Relaxed crystal structures

NiVO4 (C2/c), relaxed in r2SCAN+U:
{"group": "C2/c", "cell": {"a": 5.52, "b": 8.105, "c": 6.001, "beta": 93.61}, "sites": [["Ni", "4a", 0, 0, 0], ["V", "4e", 0, 0.3531, 0.25], ["O", "8f", 0.0011, 0.2317, 0.0276], ["O", "8f", 0.2643, 0.4801, 0.2592]]}

CuVO4 (C2/c), relaxed in r2SCAN+U:
{"group": "C2/c", "cell": {"a": 8.141, "b": 5.455, "c": 8.065, "beta": 92.86}, "sites": [["Cu", "4c", 0.25, 0.25, 0], ["V", "4e", 0, 0.4521, 0.25], ["O", "8f", 0.0505, 0.2693, 0.0868], ["O", "8f", 0.166, 0.6316, 0.3054]]}

CuVO4 (C2/c), relaxed in r2SCAN+U:
{"group": "C2/c", "cell": {"a": 5.66, "b": 8.015, "c": 6.692, "beta": 101.19}, "sites": [["Cu", "4a", 0, 0, 0], ["V", "4e", 0, 0.3445, 0.25], ["O", "8f", 0.0054, 0.2235, 0.0451], ["O", "8f", 0.2539, 0.4727, 0.2827]]}

CaNiVO5 (P-1), relaxed in r2SCAN+U:
{"group": "P-1", "cell": {"a": 5.645, "b": 5.488, "c": 6.873, "alpha": 101.35, "beta": 105.11, "gamma": 106.21}, "sites": [["Ca", "2i", 0.8143, 0.1564, 0.2688], ["Ni", "1h", 0.5, 0.5, 0.5], ["Ni", "1e", 0.5, 0.5, 0], ["V", "2i", 0.821, 0.1869, 0.7535], ["O", "2i", 0.4349, 0.5778, 0.7443], ["O", "2i", 0.1253, 0.2341, 0.91], ["O", "2i", 0.7401, 0.8966, 0.5605], ["O", "2i", 0.1709, 0.5697, 0.3727], ["O", "2i", 0.383, 0.8185, 0.0996]]}

BiVO5 (C2/c), relaxed in r2SCAN+U:
{"group": "C2/c", "cell": {"a": 7.242, "b": 8.922, "c": 7.471, "beta": 114.43}, "sites": [["Bi", "4b", 0.5, 0, 0.5], ["V", "4e", 0, 0.1678, 0.75], ["O", "4e", 0.5, 0.0935, 0.75], ["O", "8f", 0.1925, 0.0596, 0.9123], ["O", "8f", 0.4089, 0.216, 0.3753]]}

CuVO4 (Pbcn), relaxed in r2SCAN+U:
{"group": "Pbcn", "cell": {"a": 5.443, "b": 7.947, "c": 6.428}, "sites": [["Cu", "4a", 0, 0, 0], ["V", "4c", 0, 0.3522, 0.25], ["O", "8d", 0.0371, 0.2283, 0.041], ["O", "8d", 0.2578, 0.4813, 0.2935]]}

Ca2NiV2O9 (P21/m), relaxed in r2SCAN+U:
{"group": "P2_1/m", "cell": {"a": 7.867, "b": 5.665, "c": 8.371, "beta": 111.79}, "sites": [["Ca", "2e", 0.6799, 0.25, 0.5908], ["Ca", "2e", 0.2892, 0.25, 0.7397], ["Ni", "2a", 0, 0, 0], ["V", "2e", 0.5915, 0.75, 0.8108], ["V", "2e", 1.0076, 0.75, 0.685], ["O", "4f", 0.5014, 0.987, 0.683], ["O", "2e", 0.5231, 0.75, 0.9722], ["O", "2e", 0.8463, 0.75, 0.8953], ["O", "2e", 0.7833, 0.75, 0.5579], ["O", "4f", 0.0783, 1.0034, 0.8142], ["O", "2e", 0.1261, 0.75, 0.5572], ["O", "2e", 0.1588, 0.75, 0.1036]]}

Ca2NiV2O9 (P-1), relaxed in r2SCAN+U:
{"group": "P-1", "cell": {"a": 5.687, "b": 8.013, "c": 8.364, "alpha": 69.14, "beta": 88.79, "gamma": 86.67}, "sites": [["Ca", "2i", 0.2104, 0.6791, 0.4173], ["Ca", "2i", 0.2708, 0.2978, 0.2593], ["Ni", "1a", 0, 0, 0], ["Ni", "1d", 0.5, 0, 0], ["V", "2i", 0.2498, 0.978, 0.685], ["V", "2i", 0.2647, 0.4065, 0.81], ["O", "2i", 0.0101, 0.8997, 0.8146], ["O", "2i", 0.0214, 0.4963, 0.6851], ["O", "2i", 0.1798, 0.1899, 0.5504], ["O", "2i", 0.2616, 0.1643, 0.8843], ["O", "2i", 0.2507, 0.8604, 0.1021], ["O", "2i", 0.2618, 0.4749, 0.9723], ["O", "2i", 0.3149, 0.8496, 0.5701], ["O", "2i", 0.4912, 0.0733, 0.1858], ["O", "2i", 0.4999, 0.4854, 0.6809]]}

CuVO4 (Imma), relaxed in r2SCAN:
{"group": "Imma", "cell": {"a": 5.593, "b": 6.121, "c": 7.618}, "sites": [["Cu", "4c", 0.25, 0.25, 0.25], ["V", "4e", 0, 0.25, 0.711], ["O", "8h", 0, 0.0575, 0.2337], ["O", "8i", 0.2403, 0.25, 0.5831]]}

CaPbV2O8 (I-4m2), relaxed in r2SCAN:
{"group": "I-4m2", "cell": {"a": 7.07, "c": 6.27}, "sites": [["Ca", "2a", 0, 0, 0], ["Pb", "2c", 0, 0.5, 0.25], ["V", "2b", 0, 0, 0.5], ["V", "2d", 0, 0.5, 0.75], ["O", "8i", 0.1909, 0, 0.6677], ["O", "8i", 0.3175, 0, 0.071]]}

CaPbV2O8 (C2), relaxed in r2SCAN:
{"group": "C2", "cell": {"a": 6.407, "b": 9.811, "c": 5.831, "beta": 119.51}, "sites": [["Ca", "2a", 0, 0, 0], ["Pb", "2b", 0, 0.7718, 0.5], ["V", "2a", 0, 0.5139, 0], ["V", "2b", 0, 0.2585, 0.5], ["O", "4c", 0.0265, 0.163, 0.285], ["O", "4c", 0.0636, 0.6057, 0.7883], ["O", "4c", 0.2215, 0.8496, 0.3502], ["O", "4c", 0.2454, 0.4118, 0.1615]]}

CaPbV2O8 (C2), relaxed in r2SCAN+U:
{"group": "C2", "cell": {"a": 6.411, "b": 9.811, "c": 5.832, "beta": 119.56}, "sites": [["Ca", "2a", 0, 0, 0], ["Pb", "2b", 0, 0.7717, 0.5], ["V", "2a", 0, 0.5138, 0], ["V", "2b", 0, 0.2585, 0.5], ["O", "4c", 0.0267, 0.163, 0.285], ["O", "4c", 0.0635, 0.6056, 0.7881], ["O", "4c", 0.2214, 0.8496, 0.3503], ["O", "4c", 0.2456, 0.4117, 0.1614]]}

CaPbV2O8 (Cc), relaxed in r2SCAN+U:
{"group": "Cc", "cell": {"a": 9.316, "b": 7.04, "c": 9.757, "beta": 95.77}, "sites": [["Ca", "4a", 0, 0.2323, 0], ["Pb", "4a", 0.1359, 0.2398, 0.6143], ["V", "4a", 0.2554, 0.2749, 0.2428], ["V", "4a", 0.377, 0.2343, 0.8705], ["O", "4a", 0.1537, 0.455, 0.1569], ["O", "4a", 0.1698, 0.0758, 0.1771], ["O", "4a", 0.2083, 0.26, 0.9025], ["O", "4a", 0.2468, 0.2957, 0.4154], ["O", "4a", 0.3605, 0.2441, 0.6861], ["O", "4a", 0.4385, 0.2789, 0.228], ["O", "4a", 0.4401, 0.0311, 0.9319], ["O", "4a", 0.4943, 0.4031, 0.9629]]}

CaPbV2O8 (C2/m), relaxed in r2SCAN+U:
{"group": "C2/m", "cell": {"a": 8.633, "b": 5.794, "c": 7.088, "beta": 89.89}, "sites": [["Pb", "2a", 0, 0, 0], ["Ca", "2c", 0, 0, 0.5], ["V", "4i", 0.3634, 0, 0.2337], ["O", "4i", 0.2462, 0, 0.0421], ["O", "4i", 0.2646, 0, 0.4306], ["O", "8j", 0.4766, 0.2542, 0.2296]]}

CaPbV2O8 (Pnnm), relaxed in r2SCAN+U:
{"group": "Pnnm", "cell": {"a": 8.714, "b": 7.004, "c": 5.798}, "sites": [["Pb", "2a", 0, 0, 0], ["Ca", "2c", 0, 0.5, 0], ["V", "4g", 0.3586, 0.2662, 0], ["O", "4g", 0.2448, 0.0674, 0], ["O", "4g", 0.2579, 0.4609, 0], ["O", "8h", 0.4718, 0.2676, 0.2533]]}
